Relaxed surfaces of CuRhO2 (R-3m)

Miller indices refer to the conventional cell with roughly a = 3.1 Å, c = 17.1 Å. A slab's termination, or an adsorbate's site, needn't be the most stable one. Unless it was free, the lattice is the bulk crystal's, which may come from another functional.

A (01-12) slab with H2O added as an adsorbate (Cu6H2O13Rh6), relaxed in r2SCAN with the first 14 atoms held:
27
Lattice="-6.1708 0 0 -3.0854 -5.9473 0 0 0 20.5324" pbc="T T F"
O -6.171 -3.334 6.041
O -3.085 -3.334 6.041
Rh -7.714 -4.51 6.495
Rh -4.628 -4.51 6.495
Cu -6.171 -1.651 6.673
Cu -3.085 -1.651 6.673
O -6.171 -5.808 7.012
O -3.085 -5.808 7.012
O -7.714 -4.165 8.459
O -4.628 -4.165 8.459
Rh -6.171 -5.375 9.016
Rh -3.085 -5.375 9.016
Cu -4.628 -2.401 9.016
Cu -1.543 -2.401 9.016
O -4.628 -0.636 9.59
O -1.543 -0.637 9.578
O -6.165 -4.917 11.008
O -3.091 -4.917 11.008
Cu -6.151 -3.12 11.333
Cu -3.104 -3.121 11.332
Rh -1.543 -0.26 11.537
Rh -4.628 -0.242 11.546
O -6.162 -1.438 11.998
O -3.094 -1.439 11.998
H -6.962 -2.619 13.696
H -2.294 -2.609 13.685
O -7.719 -3.193 13.878

A (01-12) slab with NH3 added as an adsorbate (Cu6H3NO12Rh6), relaxed in r2SCAN with the first 14 atoms held:
28
Lattice="-6.1708 0 0 -3.0854 -5.9473 0 0 0 20.5324" pbc="T T F"
O -6.171 -3.334 6.041
O -3.085 -3.334 6.041
Rh -7.714 -4.51 6.495
Rh -4.628 -4.51 6.495
Cu -6.171 -1.651 6.673
Cu -3.085 -1.651 6.673
O -6.171 -5.808 7.012
O -3.085 -5.808 7.012
O -7.714 -4.165 8.459
O -4.628 -4.165 8.459
Rh -6.171 -5.375 9.016
Rh -3.085 -5.375 9.016
Cu -4.628 -2.401 9.016
Cu -1.543 -2.401 9.016
O -1.543 -0.651 9.583
O -4.629 -0.632 9.572
O -6.164 -4.923 11.022
O -3.088 -4.923 11.023
Cu -6.196 -3.129 11.375
Cu -3.06 -3.13 11.38
Rh -4.626 -0.28 11.538
Rh -1.54 -0.239 11.584
O -6.159 -1.453 12.041
O -3.095 -1.453 12.043
N -4.628 -5.686 13.579
H -4.668 -4.687 13.757
H -2.353 -0.202 13.983
H -0.699 -0.133 13.988

A (01-12) slab with NH3 added as an adsorbate (Cu6H3NO12Rh6), relaxed in HSE06+D4 with the first 14 atoms held:
28
Lattice="-6.1708 0 0 -3.0854 -5.9473 0 0 0 20.5324" pbc="T T F"
O -6.171 -3.334 6.041
O -3.085 -3.334 6.041
Rh -7.714 -4.51 6.495
Rh -4.628 -4.51 6.495
Cu -6.171 -1.651 6.673
Cu -3.085 -1.651 6.673
O -6.171 -5.808 7.012
O -3.085 -5.808 7.012
O -7.714 -4.165 8.459
O -4.628 -4.165 8.459
Rh -6.171 -5.375 9.016
Rh -3.085 -5.375 9.016
Cu -4.628 -2.401 9.016
Cu -1.543 -2.401 9.016
O -4.628 -0.616 9.566
O -1.542 -0.632 9.553
O -6.167 -4.956 11.005
O -3.091 -4.957 11.005
Cu -6.179 -3.162 11.405
Cu -3.08 -3.163 11.404
Rh -4.63 -0.293 11.49
Rh -1.544 -0.257 11.543
O -6.153 -1.448 11.994
O -3.105 -1.449 11.993
N -4.644 -5.764 13.533
H -4.67 -4.776 13.752
H -2.381 -0.288 13.899
H -0.728 -0.25 13.922
